Relaxed surfaces of AlF3 (Cmmm)

Miller indices refer to the conventional cell with roughly a = 7.0 Å, b = 17.7 Å, c = 3.6 Å. A slab's termination, or an adsorbate's site, needn't be the most stable one. Unless it was free, the lattice is the bulk crystal's, which may come from another functional.

A (110) slab (16 Al and 48 F atoms), relaxed in r2SCAN with the first 16 atoms held:
64
Lattice="7.1986 0 0 0 9.4317 0 0 0 26.8868" pbc="T T F"
F 0 3.011 11.281
F 3.599 3.011 11.281
F 0 7.529 11.988
F 3.599 7.529 11.988
F 0 0.619 12.389
F 3.599 0.619 12.389
Al 0 8.588 13.443
F 1.8 8.588 13.443
Al 3.599 8.588 13.443
F 5.399 8.588 13.443
F 0 7.126 14.497
F 3.599 7.126 14.497
F 0 0.216 14.899
F 3.599 0.216 14.899
F 0 4.734 15.606
F 3.599 4.734 15.606
F 1.799 6.141 6.151
Al 1.799 5.883 7.76
F 0.512 4.611 8.093
F 3.087 4.611 8.093
F 0.515 6.992 8.47
F 3.084 6.992 8.471
F 0.072 2.177 9.122
F 3.527 2.177 9.122
F 5.399 3.904 9.411
Al 0.019 3.902 9.685
Al 3.581 3.902 9.685
F 1.8 4.021 10.023
F 5.399 7.378 9.973
F 0.058 9.079 9.952
F 3.541 9.079 9.952
Al 0.02 7.297 10.198
Al 3.579 7.297 10.198
F 3.773 5.519 10.437
F 7.025 5.52 10.436
F 1.8 7.182 10.487
F 5.399 1.226 10.678
Al 0.01 1.279 10.718
Al 3.589 1.279 10.718
F 1.8 1.249 10.772
F 5.399 6.497 16.115
F 1.8 6.519 16.209
Al 3.609 6.466 16.168
Al 7.188 6.466 16.168
F 5.399 0.563 16.4
F 0.174 2.226 16.45
F 3.425 2.226 16.45
Al 3.619 0.449 16.689
Al 7.178 0.449 16.689
F 1.8 0.367 16.914
F 5.399 3.724 16.863
F 3.657 8.098 16.935
F 7.14 8.098 16.935
Al 3.618 3.843 17.202
Al 7.18 3.843 17.202
F 1.8 3.841 17.476
F 3.671 5.568 17.765
F 7.126 5.568 17.765
F 4.115 0.753 18.416
F 6.683 0.753 18.416
F 4.111 3.134 18.794
F 6.686 3.134 18.794
Al 5.399 1.862 19.127
F 5.398 1.605 20.736

A (130) slab (24 Al and 72 F atoms), relaxed in r2SCAN:
96
Lattice="7.1986 0 0 0 13.6512 0 0 0 27.3582" pbc="T T F"
F 1.762 11.832 6.286
F 3.634 5.405 6.828
F 7.088 5.407 6.83
Al 1.762 12.402 7.809
F 0.511 0.078 7.906
F 3.013 0.078 7.906
F 0.09 2.575 8.055
F 3.434 2.575 8.055
Al 3.566 4.354 8.078
Al 7.156 4.354 8.079
F 5.361 4.093 8.19
F 1.762 4.376 8.233
F 0.498 11.491 8.761
F 3.026 11.491 8.761
F 5.361 1.071 8.872
Al 3.554 1.198 9.212
Al 7.168 1.198 9.212
F 1.762 1.337 9.631
F 3.63 4.789 9.805
F 7.092 4.789 9.806
F 5.361 11.515 10.135
F 3.723 13.449 10.34
F 7 13.449 10.34
Al 3.555 11.662 10.472
Al 7.167 11.661 10.472
F 3.853 2.364 10.558
F 6.869 2.364 10.558
F 0.096 9.875 10.782
F 3.427 9.875 10.782
F 1.762 11.929 10.816
F 1.762 3.768 11.208
Al 3.563 3.941 11.398
Al 7.159 3.941 11.399
F 5.361 4.113 11.598
F 0.181 5.531 12.212
F 3.343 5.531 12.212
F 3.805 11.606 12.276
F 6.917 11.606 12.276
F 5.361 9.579 12.515
Al 3.564 9.823 12.595
Al 7.158 9.823 12.595
F 0.152 8.041 12.679
F 3.372 8.041 12.679
F 1.762 10.005 12.746
F 0.076 3.096 12.983
F 3.447 3.096 12.983
F 5.361 6.585 13.404
Al 3.561 6.552 13.679
Al 7.161 6.552 13.679
F 1.762 6.519 13.954
F 3.676 10.009 14.375
F 7.046 10.009 14.375
F 5.361 3.099 14.612
F 3.751 5.064 14.679
F 6.971 5.064 14.68
Al 3.559 3.281 14.763
Al 7.163 3.281 14.764
F 1.762 3.526 14.844
F 0.206 1.498 15.083
F 3.318 1.499 15.083
F 3.78 7.573 15.146
F 6.942 7.573 15.147
F 1.762 8.992 15.76
Al 3.56 9.164 15.96
Al 7.162 9.164 15.96
F 5.361 9.336 16.15
F 5.361 1.175 16.542
F 3.696 3.229 16.576
F 7.027 3.229 16.576
F 0.254 10.741 16.8
F 3.27 10.741 16.8
Al 3.568 1.443 16.886
Al 7.154 1.443 16.886
F 0.123 13.307 17.018
F 3.4 13.307 17.018
F 1.762 1.589 17.223
F 0.031 8.316 17.553
F 3.493 8.316 17.553
F 5.361 11.767 17.728
Al 3.569 11.906 18.146
Al 7.154 11.906 18.146
F 1.762 12.033 18.487
F 4.097 1.614 18.597
F 6.625 1.614 18.597
F 5.361 8.729 19.125
F 1.762 9.011 19.169
Al 3.556 8.75 19.279
Al 7.166 8.75 19.28
F 3.689 10.529 19.303
F 7.033 10.529 19.303
Al 5.361 0.702 19.549
F 4.11 13.026 19.452
F 6.612 13.026 19.453
F 0.035 7.699 20.53
F 3.489 7.697 20.528
F 5.361 1.273 21.072

A (001) slab (12 Al and 36 F atoms), relaxed in r2SCAN:
48
Lattice="6.9785 0 0 3.4893 8.7625 0 0 0 24.7179" pbc="T T F"
F 5.422 4.423 6.946
F 3.456 7.325 6.932
F 1.226 2.654 8.539
F 3.398 3.906 8.54
Al 5.223 4.38 8.59
Al 3.489 7.343 8.585
F 1.145 0.11 8.714
F 5.818 0.075 8.732
F 5.694 2.571 8.667
F 9.134 6.045 8.78
F 7.027 4.772 8.943
F 4.776 6.108 8.862
Al 6.957 1.407 8.957
Al 1.751 4.345 8.966
F 3.426 7.44 10.445
F 5.071 4.179 10.472
F 7.052 1.591 10.685
F 1.918 4.122 10.676
F 6.993 4.793 12.144
F 4.796 6.129 12.105
Al 5.234 4.384 12.231
F 9.162 6.117 12.243
Al 3.49 7.356 12.206
F 1.157 0 12.359
F 5.823 0 12.359
Al 6.979 1.407 12.512
F 5.672 2.645 12.475
Al 1.745 4.379 12.486
F 1.307 2.634 12.613
F 3.504 3.97 12.574
F 5.407 4.64 14.042
F 3.562 7.172 14.033
F 8.56 4.584 14.246
F 6.915 1.322 14.272
F 3.537 3.99 15.775
Al 5.24 4.417 15.751
Al 3.468 7.355 15.761
F 1.286 2.655 15.856
F 5.645 2.717 15.938
F 4.634 8.652 16.004
F 9.307 8.687 15.986
Al 6.978 1.42 16.133
Al 8.712 4.383 16.128
F 9.183 6.192 16.051
F 6.888 4.856 16.178
F 4.715 6.108 16.179
F 6.945 1.438 17.786
F 1.932 4.34 17.772

A (021) slab (16 Al and 48 F atoms), relaxed in r2SCAN:
64
Lattice="6.9785 0 0 3.4893 9.473 0 0 0 27.2374" pbc="T T F"
F 6.735 3.035 6.407
F 3.899 4.623 6.983
F 3.348 8.86 7.541
Al 6.488 3.02 8.003
Al 4.124 5.444 8.382
F 2.659 6.535 8.499
F 5.855 4.509 8.629
F 5.31 1.973 8.714
F 0.928 2.422 8.84
F 4.924 6.939 8.752
Al 3.398 8.118 9.032
F 8.923 9.094 9.685
F 4.599 9.325 9.663
F 3.504 4.553 9.752
F 3.216 1.141 9.879
Al 4.972 1.209 10.349
Al 1.478 1.413 10.364
F 6.705 1.576 10.82
F 3.4 7.395 10.764
F 1.958 2.997 11.037
F 4.615 2.841 11.073
Al 3.354 4.037 11.491
F 2.196 5.386 11.868
F 4.672 0.499 11.953
F 1.803 0.658 11.978
F 4.513 5.361 11.96
Al 3.332 6.7 12.411
F 4.607 7.839 12.942
F 8.964 7.791 12.892
F 3.294 3.366 13.144
F 6.745 0.444 13.506
Al 8.501 9.381 13.617
Al 5.011 9.465 13.621
F 6.745 8.929 13.731
F 3.294 6.007 14.093
F 4.607 1.534 14.295
F 1.986 1.582 14.345
Al 3.332 2.673 14.826
F 4.513 4.012 15.277
F 8.782 8.715 15.259
F 4.672 8.874 15.285
F 2.196 3.987 15.369
Al 3.354 5.336 15.746
F 8.937 6.376 16.2
F 4.615 6.532 16.164
F 6.705 7.797 16.417
F 3.4 1.978 16.473
Al 8.456 7.96 16.873
Al 4.972 8.164 16.888
F 3.216 8.232 17.359
F 3.504 4.82 17.485
F 4.599 0.048 17.574
F 1.944 0.279 17.553
Al 3.398 1.254 18.205
F 7.907 6.951 18.397
F 4.924 2.434 18.485
F 5.31 7.4 18.523
F 5.855 4.864 18.608
F 2.659 2.838 18.738
Al 4.124 3.929 18.856
Al 6.488 6.353 19.235
F 3.348 0.513 19.697
F 3.899 4.75 20.255
F 6.735 6.338 20.83

A (010) slab (8 Al and 24 F atoms), relaxed in r2SCAN:
32
Lattice="3.5993 0 0 0 6.9785 0 0 0 31.4451" pbc="T T F"
F 0 0.004 6.826
Al 0 0.005 8.458
F 1.8 0.005 8.637
F 0 1.395 9.572
F 0 5.596 9.574
F 0 3.496 10.923
Al 0 1.759 11.34
F 1.8 1.75 11.35
Al 0 5.232 11.343
F 1.8 5.241 11.352
F 0 0.007 11.737
F 0 2.18 13.095
F 0 4.811 13.097
Al 0 3.494 14.317
F 1.8 3.494 14.275
F 0 2.329 15.72
F 0 4.65 15.725
Al 0 3.485 17.128
F 1.8 3.485 17.17
F 0 2.168 18.348
F 0 4.799 18.35
F 0 6.972 19.708
Al 0 1.746 20.102
F 1.8 1.738 20.093
Al 0 5.219 20.105
F 1.8 5.228 20.095
F 0 3.482 20.522
F 0 1.383 21.871
F 0 5.583 21.873
F 1.8 6.973 22.808
Al 0 6.973 22.987
F 0 6.975 24.62

A (131) slab (16 Al and 48 F atoms), relaxed in r2SCAN with the first 24 atoms held:
64
Lattice="7.852 0 0 -1.4512 9.9903 0 0 0 24.8665" pbc="T T F"
F 0.962 5.866 10.54
F 6.828 4.343 10.846
F 5.713 9.702 10.816
Al 6.004 1.076 10.881
F 4.971 2.564 11.089
F -0.199 8.079 11.068
Al 1.352 7.303 11.556
F 5.278 7.303 11.556
F 7.036 2.053 12.023
F 2.902 6.528 12.043
Al 6.004 3.54 12.23
F 5.179 0.273 12.265
F 4.843 4.905 12.295
F 1.741 8.74 12.571
F 0.527 6.535 12.958
Al 4.453 6.535 12.958
F 7.164 4.33 13.345
F 4.063 8.165 13.622
F 5.179 2.807 13.652
Al 2.902 9.53 13.687
F 3.321 1.028 13.894
F 6.004 6.542 13.874
Al -0.298 5.767 14.361
F 3.628 5.767 14.361
F 6.76 2.293 6.606
F 3.363 8.453 7.178
F 0.942 1.48 7.817
Al 7.406 2.728 8.047
F 0.557 5.987 8.05
F 1.538 9.717 8.207
F 6.461 4.189 8.351
Al 3.045 8.809 8.745
F -0.931 8.964 8.813
Al 1.568 0.333 8.893
F 0.755 3.621 9.013
Al -0.189 5.189 9.331
F 4.548 8.065 9.313
F 6.821 1.746 9.397
F 6.433 6.478 9.523
F 4.892 0.287 9.685
F 2.122 8.048 10.048
Al 6.087 8.049 10.19
F 1.852 0.901 10.395
F 1.245 4.997 14.772
F 5.367 0.536 14.85
Al 4.34 2.026 14.999
F 3.267 3.41 15.036
F 2.056 8.773 15.099
F 0.07 7.238 15.291
Al 2.719 4.982 15.806
F 6.829 5.027 15.852
F 5.555 2.774 16.167
F 2.419 6.657 16.377
F 3.53 1.434 16.526
Al 1.18 7.916 16.516
F 0.162 9.584 16.614
F 4.37 5.078 16.722
Al 5.832 4.262 17.009
F 1.991 4.156 17.072
Al 2.699 0.427 17.645
F 2.26 9.024 17.634
F 0.326 7.308 17.816
F 6.326 4.05 18.53
F 2.265 1.149 19.024

A (201) slab (20 Al and 60 F atoms), relaxed in r2SCAN with the first 28 atoms held:
80
Lattice="10.0259 0 0 5.013 8.7625 0 0 0 26.4464" pbc="T T F"
F 3.948 2.633 11.033
F 8.961 6.13 11.033
F 4.049 0 11.137
Al 4.857 1.405 11.971
F 9.87 3.935 11.971
F 7.364 4.381 11.971
F 12.377 4.381 11.971
F 4.857 4.827 11.971
Al 9.87 7.358 11.971
F 5.666 0 12.804
F 5.767 2.633 12.908
F 10.78 6.13 12.908
F 3.565 1.444 13.223
Al 6.072 4.381 13.223
Al 11.085 4.381 13.223
F 8.578 7.318 13.223
F 11.39 2.633 13.538
F 6.377 6.13 13.538
F 1.465 0 13.642
Al 2.273 1.405 14.476
F 7.286 3.935 14.476
F 4.78 4.381 14.476
F 9.793 4.381 14.476
F 12.299 4.827 14.476
Al 7.286 7.358 14.476
F 3.082 0 15.31
F 3.182 2.633 15.414
F 8.195 6.13 15.414
F 14.564 8.757 5.874
F 11.159 3.673 6.962
F 7.87 4.268 7.269
F 5.437 5.354 7.267
Al 9.685 0.027 7.493
F 8.677 1.325 8.158
Al 6.45 4.391 8.156
F 13.748 7.487 8.208
F 1.078 0.135 8.31
Al 11.236 4.46 8.368
F 11.601 6.144 8.401
F 6.423 2.604 8.473
F 11.571 8.747 8.647
Al 7.366 1.432 9.411
F 2.434 3.884 9.432
F 9.892 4.4 9.42
F 4.967 4.329 9.471
Al 12.455 7.394 9.463
F 7.356 4.969 9.588
F 8.198 0.04 10.308
F 8.312 2.683 10.3
F 13.342 6.105 10.326
F 6.141 1.464 10.72
Al 3.705 4.37 10.688
Al 8.609 4.405 10.724
F 11.151 7.263 10.686
Al 3.497 4.385 15.696
Al 8.49 4.398 15.708
F 6.003 7.265 15.748
F 1.04 1.527 15.767
F 9.025 0.032 15.979
F 3.765 6.11 15.984
F 8.872 2.688 16.079
F 6.207 0.196 16.734
Al 9.744 1.34 16.939
F 4.595 3.873 17.02
F 7.256 4.408 17.021
F 12.233 4.413 17.014
F 9.685 4.908 17.031
Al 4.617 7.333 17.003
F 5.533 8.734 17.777
F 5.44 5.998 17.896
F 10.588 2.604 18.01
F 13.257 7.58 18.019
F 8.427 1.374 18.146
Al 5.916 4.205 18.143
Al 10.903 4.291 18.07
Al 6.807 0.674 18.195
F 6.168 2.399 18.179
F 11.042 4.919 19.547
F 6.291 0.112 19.638
F 6.12 4.405 19.755
